Relaxed structures from a DFT study of these cases:
- a 2-atom Cu cluster on Si(110), with one H on each top Si atom
- a single Cu adatom on Si(110), with one H on each top Si atom
- a 3-atom Cu cluster on Si(110), with one H on each top Si atom
- a 4-atom Cu cluster on Si(110), with one H on each top Si atom
- a 5-atom Cu cluster on Si(110), with one H on each top Si atom
- a 6-atom Cu cluster on Si(110), with one H on each top Si atom

They can include metastable forms and reference structures, such as a clean host or a free molecule. Learned potentials proposed many of the starting structures, and made any amorphous part.

A slab (Cu4H24Si60), relaxed in r2SCAN+rVV10 with the first 24 atoms held:
88
Lattice="11.531 0 0 0 10.8715 0 0 0 28.6" pbc="T T F"
H 0 0.874 2
H 3.844 0.874 2
H 7.687 0.874 2
H 1.922 3.203 2
H 5.766 3.203 2
H 9.609 3.203 2
H 0 6.31 2
H 3.844 6.31 2
H 7.687 6.31 2
H 1.922 8.639 2
H 5.766 8.639 2
H 9.609 8.639 2
Si 0 0 3.214
Si 3.844 0 3.214
Si 7.687 0 3.214
Si 1.922 4.077 3.214
Si 5.766 4.077 3.214
Si 9.609 4.077 3.214
Si 0 5.436 3.214
Si 3.844 5.436 3.214
Si 7.687 5.436 3.214
Si 1.922 9.513 3.214
Si 5.766 9.513 3.214
Si 9.609 9.513 3.214
Si 3.846 1.365 5.126
Si 7.687 1.373 5.121
Si 11.528 1.365 5.125
Si 1.922 2.712 5.121
Si 5.765 2.724 5.132
Si 9.608 2.723 5.13
Si -0.001 6.791 5.129
Si 3.844 6.791 5.128
Si 7.687 6.783 5.141
Si 1.921 8.154 5.13
Si 5.768 8.151 5.128
Si 9.605 8.151 5.128
Si 7.686 0.012 7.036
Si 11.529 0.018 7.048
Si 1.921 4.047 7.05
Si 0.005 5.409 7.033
Si 3.838 5.409 7.032
Si 1.921 9.535 7.036
Si 5.758 9.53 7.033
Si 9.613 9.53 7.032
Si 3.844 0.019 7.05
Si 5.767 4.058 7.071
Si 9.607 4.058 7.07
Si 7.687 5.424 7.071
Si 0.014 6.807 8.91
Si 3.83 6.805 8.908
Si 5.746 8.146 8.92
Si 1.921 8.176 8.945
Si 9.627 8.15 8.921
Si 0 1.331 9.007
Si 3.844 1.331 9.007
Si 1.921 2.703 8.988
Si 5.749 2.705 9.009
Si 9.626 2.706 9.011
Si 7.688 6.834 8.955
Si 7.687 1.229 9.058
Cu 7.688 3.06 10.49
Si 0.036 5.496 10.841
Si 3.807 5.49 10.838
Si 1.92 4.108 10.872
Si 7.688 5.478 10.862
Si 5.722 9.402 10.882
Si 9.648 9.407 10.885
Si 1.921 9.5 10.892
Si 7.683 10.662 10.936
Si 3.856 10.822 10.909
Si 11.516 10.822 10.909
Si 5.673 4.096 10.989
Si 9.703 4.1 10.988
H 3.886 0.822 12.126
H 11.491 0.825 12.124
H 1.92 3.276 12.114
H 7.686 6.231 12.149
H 0.038 6.36 12.06
H 3.806 6.356 12.056
H 5.657 8.485 12.06
H 9.714 8.488 12.062
H 1.921 8.595 12.082
H 7.675 0.533 12.239
H 10.302 3.446 12.448
H 5.075 3.445 12.455
Cu 6.538 2.824 12.649
Cu 8.838 2.827 12.647
Cu 7.689 2.351 14.606

A slab (Cu4H24Si60), relaxed in r2SCAN+rVV10 with the first 24 atoms held:
88
Lattice="11.531 0 0 0 10.8715 0 0 0 28.6" pbc="T T F"
H 0 0.874 2
H 3.844 0.874 2
H 7.687 0.874 2
H 1.922 3.203 2
H 5.766 3.203 2
H 9.609 3.203 2
H 0 6.31 2
H 3.844 6.31 2
H 7.687 6.31 2
H 1.922 8.639 2
H 5.766 8.639 2
H 9.609 8.639 2
Si 0 0 3.214
Si 3.844 0 3.214
Si 7.687 0 3.214
Si 1.922 4.077 3.214
Si 5.766 4.077 3.214
Si 9.609 4.077 3.214
Si 0 5.436 3.214
Si 3.844 5.436 3.214
Si 7.687 5.436 3.214
Si 1.922 9.513 3.214
Si 5.766 9.513 3.214
Si 9.609 9.513 3.214
Si 0 1.358 5.128
Si 3.844 1.359 5.127
Si 7.686 1.358 5.13
Si 1.922 2.72 5.132
Si 5.765 2.718 5.125
Si 9.61 2.717 5.125
Si 0 6.797 5.127
Si 3.844 6.796 5.13
Si 7.687 6.794 5.136
Si 1.923 8.154 5.13
Si 5.766 8.153 5.132
Si 9.608 8.153 5.131
Si 5.762 4.087 7.035
Si 9.614 4.085 7.038
Si 0.007 5.445 7.049
Si 1.924 9.515 7.048
Si 3.848 10.866 7.042
Si 7.686 10.864 7.048
Si 11.528 10.865 7.044
Si 1.921 4.077 7.055
Si 3.836 5.443 7.053
Si 7.688 5.436 7.063
Si 5.768 9.499 7.063
Si 9.605 9.502 7.058
Si 3.824 1.365 8.949
Si 5.759 2.701 8.93
Si 9.62 2.704 8.936
Si 0.017 1.359 8.953
Si 7.69 1.357 8.963
Si 1.918 2.745 8.991
Si 0.012 6.806 8.969
Si 3.829 6.79 8.985
Si 7.689 6.771 9.012
Si 5.763 8.138 8.996
Si 9.608 8.146 8.989
Si 1.925 8.179 8.984
Si 5.735 4.095 10.812
Si 9.658 4.091 10.822
Si 3.853 0.024 10.872
Si 7.689 0.002 10.883
Si 11.524 0.023 10.882
Si 0.074 5.42 10.867
Si 3.758 5.392 10.889
Si 7.697 5.384 10.942
Si 5.764 9.535 10.89
Si 9.613 9.533 10.889
Si 1.922 9.56 10.903
Si 1.899 3.916 11.031
H 7.689 0.886 12.091
H 11.499 0.946 12.086
H 3.886 0.961 12.063
H 5.763 3.128 12.098
H 9.697 3.146 12.107
H 0.012 6.305 12.073
H 3.828 6.276 12.095
H 1.929 8.686 12.115
H 5.756 8.678 12.117
H 9.613 8.671 12.111
H 7.687 6.232 12.171
Cu 4.14 3.201 12.328
Cu 11.352 3.245 12.336
Cu 1.995 2.963 13.132
H 3.471 2.838 13.795
Cu 0.208 2.651 14.554

A slab (Cu4H24Si60), relaxed in PBEsol with the first 24 atoms held:
88
Lattice="11.531 0 0 0 10.8715 0 0 0 28.6" pbc="T T F"
H 0 0.874 2
H 3.844 0.874 2
H 7.687 0.874 2
H 1.922 3.203 2
H 5.766 3.203 2
H 9.609 3.203 2
H 0 6.31 2
H 3.844 6.31 2
H 7.687 6.31 2
H 1.922 8.639 2
H 5.766 8.639 2
H 9.609 8.639 2
Si 0 0 3.214
Si 3.844 0 3.214
Si 7.687 0 3.214
Si 1.922 4.077 3.214
Si 5.766 4.077 3.214
Si 9.609 4.077 3.214
Si 0 5.436 3.214
Si 3.844 5.436 3.214
Si 7.687 5.436 3.214
Si 1.922 9.513 3.214
Si 5.766 9.513 3.214
Si 9.609 9.513 3.214
Si 0.004 1.358 5.128
Si 3.838 1.36 5.128
Si 7.693 1.361 5.122
Si 1.921 2.722 5.131
Si 5.766 2.714 5.125
Si 9.614 2.716 5.116
Si 0.002 6.791 5.131
Si 3.839 6.797 5.116
Si 7.687 6.799 5.125
Si 1.918 8.155 5.129
Si 5.76 8.152 5.122
Si 9.615 8.153 5.128
Si 5.765 4.078 7.039
Si 9.613 4.08 7.022
Si 3.84 5.433 7.022
Si 7.688 5.435 7.039
Si 5.758 9.532 7.021
Si 7.695 10.853 7.021
Si 0.007 0.009 7.054
Si 3.828 0.009 7.052
Si 1.92 4.078 7.054
Si 0.003 5.435 7.054
Si 1.915 9.505 7.053
Si 9.625 9.505 7.051
Si 7.677 1.328 8.935
Si 5.765 2.695 8.94
Si 9.597 2.676 8.898
Si 3.856 6.838 8.898
Si 7.688 6.819 8.939
Si 5.776 8.186 8.936
Si 0.02 1.37 8.976
Si 3.819 1.371 8.972
Si 1.92 2.775 9.013
Si 0.002 6.739 9.012
Si 1.902 8.144 8.976
Si 9.634 8.142 8.972
Si 5.797 4.058 10.842
Si 9.524 4.069 10.778
Si 3.93 5.445 10.778
Si 7.656 5.457 10.842
Si 0.003 0.001 10.888
Si 1.919 9.513 10.887
Si 5.763 9.527 10.859
Si 9.615 9.524 10.873
Si 3.838 10.862 10.873
Si 7.69 10.859 10.859
Si 1.983 4.155 10.997
Si 11.469 5.361 10.998
H 2.097 2.878 12.011
H 9.363 3.086 12.033
H 4.092 6.429 12.032
H 11.357 6.64 12.011
H -0.001 0.913 12.1
H 3.848 0.862 12.103
H 7.69 0.881 12.073
H 5.755 3.227 12.096
H 7.698 6.287 12.096
H 1.923 8.601 12.1
H 5.763 8.634 12.072
H 9.605 8.653 12.103
Cu 10.719 3.694 12.814
Cu 2.734 5.824 12.813
Cu 0.416 5.74 13.249
Cu 1.506 3.778 13.251

A slab (Cu4H24Si60), relaxed in rev-vdW-DF2 with the first 24 atoms held:
88
Lattice="11.531 0 0 0 10.8715 0 0 0 28.6" pbc="T T F"
H 0 0.874 2
H 3.844 0.874 2
H 7.687 0.874 2
H 1.922 3.203 2
H 5.766 3.203 2
H 9.609 3.203 2
H 0 6.31 2
H 3.844 6.31 2
H 7.687 6.31 2
H 1.922 8.639 2
H 5.766 8.639 2
H 9.609 8.639 2
Si 0 0 3.214
Si 3.844 0 3.214
Si 7.687 0 3.214
Si 1.922 4.077 3.214
Si 5.766 4.077 3.214
Si 9.609 4.077 3.214
Si 0 5.436 3.214
Si 3.844 5.436 3.214
Si 7.687 5.436 3.214
Si 1.922 9.513 3.214
Si 5.766 9.513 3.214
Si 9.609 9.513 3.214
Si 0.003 1.355 5.143
Si 3.839 1.356 5.144
Si 7.692 1.357 5.137
Si 1.921 2.724 5.145
Si 5.766 2.717 5.14
Si 9.613 2.719 5.131
Si 0.002 6.789 5.145
Si 3.84 6.794 5.131
Si 7.687 6.796 5.14
Si 1.919 8.159 5.144
Si 5.761 8.156 5.137
Si 9.614 8.157 5.144
Si 0.006 0.011 7.083
Si 3.83 0.011 7.082
Si 1.92 4.076 7.081
Si 5.765 4.076 7.067
Si 9.612 4.077 7.051
Si 0.002 5.438 7.081
Si 3.841 5.436 7.051
Si 7.688 5.438 7.068
Si 1.915 9.502 7.083
Si 5.759 9.527 7.054
Si 9.623 9.503 7.081
Si 7.694 10.858 7.055
Si 9.596 2.688 8.947
Si 3.857 6.826 8.947
Si 7.678 1.33 8.981
Si 0.015 1.369 9.02
Si 3.822 1.371 9.016
Si 5.765 2.704 8.986
Si 7.688 6.81 8.986
Si 1.907 8.145 9.02
Si 9.631 8.143 9.016
Si 5.775 8.184 8.981
Si 1.919 2.775 9.052
Si 0.004 6.739 9.051
Si 0.001 0 10.945
Si 5.791 4.059 10.907
Si 9.53 4.058 10.855
Si 3.923 5.457 10.855
Si 7.662 5.455 10.907
Si 1.921 9.514 10.944
Si 5.764 9.522 10.92
Si 9.612 9.518 10.934
Si 3.841 10.868 10.934
Si 7.689 10.864 10.921
Si 1.983 4.157 11.054
Si 11.469 5.359 11.055
H 7.688 0.893 12.127
H 2.132 2.917 12.073
H 9.365 3.065 12.075
H 5.755 3.21 12.149
H 7.698 6.305 12.149
H 4.089 6.45 12.075
H 11.321 6.599 12.074
H 5.765 8.622 12.127
H 3.853 0.876 12.157
H 11.528 0.904 12.156
H 1.925 8.611 12.156
H 9.6 8.639 12.156
Cu 10.688 3.666 13.006
Cu 2.765 5.851 13.006
Cu 1.517 3.768 13.38
Cu 0.406 5.748 13.38

A slab (Cu4H24Si60), relaxed in PBEsol with the first 24 atoms held:
88
Lattice="11.531 0 0 0 10.8715 0 0 0 28.6" pbc="T T F"
H 0 0.874 2
H 3.844 0.874 2
H 7.687 0.874 2
H 1.922 3.203 2
H 5.766 3.203 2
H 9.609 3.203 2
H 0 6.31 2
H 3.844 6.31 2
H 7.687 6.31 2
H 1.922 8.639 2
H 5.766 8.639 2
H 9.609 8.639 2
Si 0 0 3.214
Si 3.844 0 3.214
Si 7.687 0 3.214
Si 1.922 4.077 3.214
Si 5.766 4.077 3.214
Si 9.609 4.077 3.214
Si 0 5.436 3.214
Si 3.844 5.436 3.214
Si 7.687 5.436 3.214
Si 1.922 9.513 3.214
Si 5.766 9.513 3.214
Si 9.609 9.513 3.214
Si 3.846 1.366 5.122
Si 7.687 1.376 5.115
Si 11.529 1.366 5.122
Si 1.922 2.712 5.118
Si 5.765 2.725 5.128
Si 9.61 2.724 5.128
Si -0.001 6.792 5.126
Si 3.844 6.792 5.126
Si 7.687 6.782 5.14
Si 5.769 8.15 5.125
Si 9.606 8.15 5.125
Si 1.922 8.153 5.127
Si 0 0.018 7.042
Si 3.844 0.018 7.042
Si 7.687 0.011 7.023
Si 1.922 4.048 7.045
Si 0.006 5.409 7.026
Si 3.838 5.409 7.026
Si 1.922 9.536 7.028
Si 5.76 9.53 7.026
Si 9.615 9.531 7.026
Si 5.767 4.059 7.064
Si 9.608 4.059 7.064
Si 7.688 5.423 7.068
Si 0.013 6.811 8.899
Si 3.831 6.81 8.899
Si 1.922 8.178 8.936
Si 5.75 8.152 8.915
Si 9.625 8.153 8.916
Si 7.687 1.224 9.043
Si 0.003 1.328 8.997
Si 3.841 1.328 8.997
Si 1.922 2.703 8.98
Si 5.747 2.701 8.996
Si 9.628 2.701 8.996
Si 7.688 6.835 8.95
Cu 7.688 3.061 10.464
Si 0.038 5.498 10.828
Si 3.806 5.497 10.829
Si 7.688 5.466 10.85
Si 1.922 4.112 10.861
Si 5.727 9.411 10.876
Si 9.647 9.413 10.877
Si 1.922 9.5 10.88
Si 7.687 10.679 10.933
Si 3.856 10.821 10.897
Si 11.519 10.821 10.898
Si 5.664 4.093 10.969
Si 9.712 4.095 10.969
H 3.883 0.831 12.122
H 11.494 0.833 12.122
H 1.921 3.278 12.116
H 0.033 6.368 12.058
H 3.812 6.368 12.058
H 5.659 8.485 12.062
H 9.715 8.486 12.063
H 1.922 8.586 12.078
H 7.685 0.595 12.235
H 7.687 6.217 12.152
H 5.06 3.407 12.429
H 10.314 3.414 12.431
Cu 6.537 2.818 12.618
Cu 8.838 2.82 12.619
Cu 7.687 2.306 14.564

A slab (Cu4H24Si60), relaxed in rev-vdW-DF2 with the first 24 atoms held:
88
Lattice="11.531 0 0 0 10.8715 0 0 0 28.6" pbc="T T F"
H 0 0.874 2
H 3.844 0.874 2
H 7.687 0.874 2
H 1.922 3.203 2
H 5.766 3.203 2
H 9.609 3.203 2
H 0 6.31 2
H 3.844 6.31 2
H 7.687 6.31 2
H 1.922 8.639 2
H 5.766 8.639 2
H 9.609 8.639 2
Si 0 0 3.214
Si 3.844 0 3.214
Si 7.687 0 3.214
Si 1.922 4.077 3.214
Si 5.766 4.077 3.214
Si 9.609 4.077 3.214
Si 0 5.436 3.214
Si 3.844 5.436 3.214
Si 7.687 5.436 3.214
Si 1.922 9.513 3.214
Si 5.766 9.513 3.214
Si 9.609 9.513 3.214
Si 3.847 1.364 5.136
Si 7.687 1.372 5.13
Si 11.528 1.364 5.136
Si 1.922 2.714 5.132
Si 5.766 2.728 5.144
Si 9.609 2.728 5.144
Si -0.001 6.788 5.14
Si 3.844 6.788 5.14
Si 1.922 8.157 5.141
Si 5.769 8.153 5.139
Si 9.606 8.152 5.138
Si 7.687 6.778 5.154
Si 3.846 0.024 7.071
Si 7.687 0.012 7.052
Si 11.529 0.024 7.071
Si 1.922 4.043 7.071
Si 5.768 4.053 7.098
Si 9.606 4.053 7.098
Si 0.006 5.409 7.053
Si 3.838 5.409 7.053
Si 7.688 5.425 7.096
Si 1.922 9.539 7.055
Si 5.759 9.528 7.053
Si 9.616 9.528 7.053
Si 0.017 6.808 8.934
Si 3.827 6.808 8.934
Si 0.002 1.327 9.043
Si 3.841 1.327 9.043
Si 1.922 2.707 9.023
Si 7.688 6.833 8.99
Si 1.922 8.185 8.973
Si 5.746 8.152 8.951
Si 9.629 8.152 8.951
Si 7.688 1.22 9.087
Si 5.747 2.708 9.052
Si 9.627 2.708 9.052
Cu 7.687 3.015 10.581
Si 1.922 4.109 10.919
Si 0.043 5.509 10.881
Si 3.8 5.509 10.881
Si 7.687 5.495 10.922
Si 5.723 9.398 10.929
Si 9.652 9.398 10.929
Si 1.922 9.495 10.938
Si 5.67 4.114 11.039
Si 9.704 4.114 11.04
Si 7.688 10.658 10.984
Si 3.857 10.823 10.957
Si 11.518 10.823 10.957
H 0.047 6.39 12.101
H 3.797 6.39 12.101
H 5.657 8.464 12.107
H 9.718 8.464 12.106
H 1.922 8.571 12.125
H 3.884 0.838 12.176
H 11.493 0.838 12.176
H 1.922 3.264 12.164
H 7.687 6.283 12.201
H 7.688 0.533 12.292
H 5.044 3.461 12.492
H 10.329 3.461 12.494
Cu 6.523 2.851 12.758
Cu 8.85 2.852 12.759
Cu 7.686 2.377 14.744

A slab (Cu5H24Si60, net moment 1 μB), relaxed in r2SCAN+rVV10 with the first 24 atoms held:
89
Lattice="11.531 0 0 0 10.8715 0 0 0 28.6" pbc="T T F"
H 0 0.874 2
H 3.844 0.874 2
H 7.687 0.874 2
H 1.922 3.203 2
H 5.766 3.203 2
H 9.609 3.203 2
H 0 6.31 2
H 3.844 6.31 2
H 7.687 6.31 2
H 1.922 8.639 2
H 5.766 8.639 2
H 9.609 8.639 2
Si 0 0 3.214
Si 3.844 0 3.214
Si 7.687 0 3.214
Si 1.922 4.077 3.214
Si 5.766 4.077 3.214
Si 9.609 4.077 3.214
Si 0 5.436 3.214
Si 3.844 5.436 3.214
Si 7.687 5.436 3.214
Si 1.922 9.513 3.214
Si 5.766 9.513 3.214
Si 9.609 9.513 3.214
Si 0.005 1.357 5.126
Si 3.838 1.357 5.127
Si 7.688 1.359 5.132
Si 1.921 2.728 5.136
Si 5.76 2.723 5.128
Si 9.613 2.724 5.129
Si 0.009 6.793 5.136
Si 3.836 6.794 5.135
Si 7.689 6.804 5.115
Si 5.76 8.142 5.117
Si 9.617 8.142 5.115
Si 1.922 8.156 5.144
Si 1.921 4.105 7.05
Si 5.763 4.121 7.021
Si 9.61 4.12 7.023
Si 7.686 5.47 7.039
Si 5.757 9.479 7.041
Si 9.622 9.479 7.039
Si 0.009 10.834 7.019
Si 3.838 10.834 7.02
Si 7.69 10.818 7.019
Si 0.008 5.477 7.091
Si 3.834 5.477 7.09
Si 1.923 9.467 7.108
Si 7.69 1.348 8.884
Si 3.864 1.377 8.872
Si 11.514 1.374 8.872
Si 1.922 2.689 8.914
Si 5.787 2.704 8.873
Si 9.589 2.701 8.873
Si 7.688 6.797 8.989
Si 5.754 8.145 8.989
Si 9.619 8.148 8.988
Si 0.022 6.797 9.079
Si 3.82 6.799 9.075
Si 1.92 8.218 9.145
Si 3.832 0.14 10.848
Si 5.802 3.987 10.808
Si 9.578 3.979 10.812
Si 5.778 9.642 10.804
Si 9.594 9.641 10.803
Si 0.011 0.134 10.85
Si 7.686 0.102 10.865
Si 1.924 3.946 10.886
Si 3.866 5.289 10.911
Si 11.51 5.287 10.919
Si 7.692 5.371 10.853
Si 1.923 9.638 11.077
H 1.911 6.682 11.7
H 3.952 1.097 11.993
H 11.423 1.093 11.993
H 5.837 3.103 12.012
H 9.538 3.094 12.016
H 7.685 0.974 12.074
H 1.927 3.033 12.067
H 7.691 6.201 12.098
H 5.77 8.783 12.134
H 9.596 8.781 12.134
H 4.514 5.941 12.304
H 10.85 5.939 12.309
Cu 4.101 9.031 12.356
Cu 11.258 9.034 12.376
Cu 3.244 6.811 12.547
Cu 0.584 6.815 12.555
Cu 1.916 8.638 13.111

A slab (Cu5H24Si60, net moment 1 μB), relaxed in r2SCAN+rVV10 with the first 24 atoms held:
89
Lattice="11.531 0 0 0 10.8715 0 0 0 28.6" pbc="T T F"
H 0 0.874 2
H 3.844 0.874 2
H 7.687 0.874 2
H 1.922 3.203 2
H 5.766 3.203 2
H 9.609 3.203 2
H 0 6.31 2
H 3.844 6.31 2
H 7.687 6.31 2
H 1.922 8.639 2
H 5.766 8.639 2
H 9.609 8.639 2
Si 0 0 3.214
Si 3.844 0 3.214
Si 7.687 0 3.214
Si 1.922 4.077 3.214
Si 5.766 4.077 3.214
Si 9.609 4.077 3.214
Si 0 5.436 3.214
Si 3.844 5.436 3.214
Si 7.687 5.436 3.214
Si 1.922 9.513 3.214
Si 5.766 9.513 3.214
Si 9.609 9.513 3.214
Si 3.85 1.365 5.123
Si 7.685 1.356 5.14
Si 11.525 1.374 5.115
Si 1.926 2.707 5.114
Si 5.77 2.718 5.136
Si 9.598 2.719 5.133
Si 3.851 6.791 5.128
Si 7.685 6.786 5.135
Si 11.53 6.791 5.127
Si 1.923 8.155 5.131
Si 5.769 8.16 5.134
Si 9.604 8.153 5.12
Si 11.52 0.034 7.035
Si 1.932 4.041 7.037
Si 0.008 5.383 7.013
Si 3.85 5.402 7.026
Si 7.68 5.411 7.049
Si 5.768 9.545 7.041
Si 9.602 9.548 7.007
Si 1.917 9.563 7.022
Si 3.852 0.031 7.054
Si 7.683 0.041 7.098
Si 5.772 4.035 7.09
Si 9.6 4.043 7.081
Si 9.635 8.103 8.828
Si 0.024 6.78 8.872
Si 3.825 6.823 8.881
Si 7.676 6.828 8.914
Si 1.908 8.158 8.884
Si 5.745 8.165 8.925
Si 3.855 1.368 9.005
Si 11.521 1.364 8.987
Si 1.921 2.715 8.988
Si 7.697 1.306 9.116
Si 5.788 2.716 9.075
Si 9.59 2.721 9.056
Si 0.017 5.507 10.824
Si 3.801 5.529 10.804
Si 9.621 9.335 10.786
Si 0.008 10.731 10.794
Si 3.826 10.763 10.842
Si 1.917 4.134 10.857
Si 5.737 4.228 10.912
Si 9.61 4.201 10.916
Si 7.682 5.566 10.879
Si 1.927 9.409 10.861
Si 5.799 9.441 10.911
Si 7.749 10.745 11.017
H 7.605 2.944 11.679
H 9.721 8.392 11.944
H 0.054 6.404 12.018
H 3.769 6.41 12.011
H 11.453 0.711 12.133
H 1.931 3.297 12.096
H 7.691 6.475 12.063
H 1.915 8.537 12.07
H 5.714 8.489 12.06
H 3.642 0.735 12.168
Cu 9.778 0.427 12.317
H 10.232 3.469 12.283
H 5.051 3.56 12.283
Cu 8.912 2.644 12.511
Cu 5.261 0.587 12.58
Cu 6.319 2.694 12.574
Cu 7.553 0.805 13.078

A slab (Cu5H24Si60, net moment 1 μB), relaxed in r2SCAN+rVV10 with the first 24 atoms held:
89
Lattice="11.531 0 0 0 10.8715 0 0 0 28.6" pbc="T T F"
H 0 0.874 2
H 3.844 0.874 2
H 7.687 0.874 2
H 1.922 3.203 2
H 5.766 3.203 2
H 9.609 3.203 2
H 0 6.31 2
H 3.844 6.31 2
H 7.687 6.31 2
H 1.922 8.639 2
H 5.766 8.639 2
H 9.609 8.639 2
Si 0 0 3.214
Si 3.844 0 3.214
Si 7.687 0 3.214
Si 1.922 4.077 3.214
Si 5.766 4.077 3.214
Si 9.609 4.077 3.214
Si 0 5.436 3.214
Si 3.844 5.436 3.214
Si 7.687 5.436 3.214
Si 1.922 9.513 3.214
Si 5.766 9.513 3.214
Si 9.609 9.513 3.214
Si 0 1.36 5.129
Si 3.844 1.36 5.129
Si 7.688 1.362 5.122
Si 1.92 2.718 5.128
Si 5.767 2.718 5.128
Si 9.61 2.72 5.132
Si 3.843 6.797 5.126
Si 7.69 6.793 5.132
Si 11.529 6.793 5.131
Si 1.919 8.154 5.127
Si 5.767 8.152 5.125
Si 9.61 8.154 5.124
Si 3.842 0 7.049
Si 7.691 0.002 7.033
Si 11.529 0.003 7.049
Si 1.917 4.078 7.044
Si 5.769 4.076 7.046
Si 3.843 5.426 7.034
Si 1.92 9.514 7.045
Si 5.768 9.518 7.037
Si 9.609 9.516 7.036
Si 9.611 4.071 7.06
Si 7.692 5.437 7.056
Si 11.528 5.439 7.056
Si 1.926 8.135 8.947
Si 5.766 8.129 8.932
Si 0.001 1.365 8.972
Si 3.844 1.362 8.969
Si 7.68 1.356 8.951
Si 1.921 2.725 8.969
Si 5.765 2.721 8.966
Si 9.602 2.721 8.993
Si 3.843 6.775 8.953
Si 7.711 6.805 8.971
Si 11.516 6.804 8.973
Si 9.613 8.201 8.973
Si 5.721 9.499 10.836
Si 0.026 10.796 10.846
Si 1.915 4.09 10.88
Si 5.769 4.089 10.878
Si 9.607 4.101 10.906
Si 0 5.445 10.893
Si 3.843 5.423 10.875
Si 7.682 5.445 10.89
Si 1.95 9.471 10.875
Si 7.672 10.806 10.861
Si 3.825 10.867 10.884
Si 9.608 9.482 10.988
H 9.643 8.141 11.839
H 7.632 1.017 12.021
H 3.849 0.837 12.117
H 0.031 0.873 12.118
H 1.917 3.21 12.088
H 5.77 3.214 12.09
H 9.605 3.219 12.115
H 0.019 6.324 12.111
H 3.846 6.308 12.08
H 7.654 6.348 12.098
H 5.576 8.508 12.068
H 1.952 8.596 12.091
Cu 7.053 8.829 12.745
Cu 10.801 10.559 13.067
Cu 8.346 10.818 13.116
Cu 9.32 8.747 13.397
Cu 0.02 8.56 14.014

A slab (Cu5H24Si60, net moment 1 μB), relaxed in r2SCAN+rVV10 with the first 24 atoms held:
89
Lattice="11.531 0 0 0 10.8715 0 0 0 28.6" pbc="T T F"
H 0 0.874 2
H 3.844 0.874 2
H 7.687 0.874 2
H 1.922 3.203 2
H 5.766 3.203 2
H 9.609 3.203 2
H 0 6.31 2
H 3.844 6.31 2
H 7.687 6.31 2
H 1.922 8.639 2
H 5.766 8.639 2
H 9.609 8.639 2
Si 0 0 3.214
Si 3.844 0 3.214
Si 7.687 0 3.214
Si 1.922 4.077 3.214
Si 5.766 4.077 3.214
Si 9.609 4.077 3.214
Si 0 5.436 3.214
Si 3.844 5.436 3.214
Si 7.687 5.436 3.214
Si 1.922 9.513 3.214
Si 5.766 9.513 3.214
Si 9.609 9.513 3.214
Si 0.001 1.359 5.126
Si 3.844 1.359 5.128
Si 7.688 1.358 5.136
Si 1.923 2.715 5.13
Si 5.765 2.714 5.131
Si 9.61 2.712 5.127
Si 0.001 6.795 5.128
Si 3.843 6.794 5.129
Si 7.686 6.799 5.127
Si 1.923 8.16 5.131
Si 5.763 8.156 5.123
Si 9.611 8.157 5.129
Si 3.845 5.425 7.044
Si 7.689 5.417 7.028
Si 11.529 5.423 7.039
Si 5.76 9.527 7.032
Si 9.616 9.528 7.043
Si 0.013 0.015 7.051
Si 3.835 0.016 7.057
Si 7.686 0.004 7.067
Si 1.923 4.073 7.052
Si 5.769 4.061 7.06
Si 9.604 4.059 7.051
Si 1.925 9.516 7.052
Si 0.031 6.798 8.938
Si 3.815 6.813 8.936
Si 7.692 6.77 8.94
Si 5.768 8.114 8.9
Si 9.618 8.115 8.918
Si 7.683 1.324 9.028
Si 0.011 1.395 8.964
Si 3.838 1.381 8.987
Si 5.771 2.721 9.007
Si 9.597 2.711 8.989
Si 1.929 2.764 9.011
Si 1.916 8.207 8.996
Si 5.738 9.449 10.809
Si 9.642 9.47 10.823
Si 0.06 10.784 10.807
Si 3.807 10.774 10.817
Si 5.761 4.125 10.905
Si 9.613 4.099 10.885
Si 1.928 4.159 10.932
Si 7.695 5.446 10.879
Si 3.858 5.506 10.883
Si 11.514 5.472 10.872
Si 7.684 10.772 10.944
Si 1.939 9.326 11.108
H 5.649 8.487 12.048
H 3.975 0.826 12.105
H 11.42 0.909 12.055
H 9.622 3.241 12.109
H 1.94 3.277 12.141
H 5.742 3.268 12.13
H 7.707 6.347 12.073
H 11.45 6.412 12.058
H 3.889 6.482 12.101
H 9.658 8.533 12.114
H 7.678 0.73 12.185
Cu 3.919 8.327 12.294
Cu 11.308 8.563 12.357
Cu 0.906 0 13.003
Cu 3.243 10.555 13.123
Cu 1.842 8.706 13.426
H 0.386 8.087 13.818
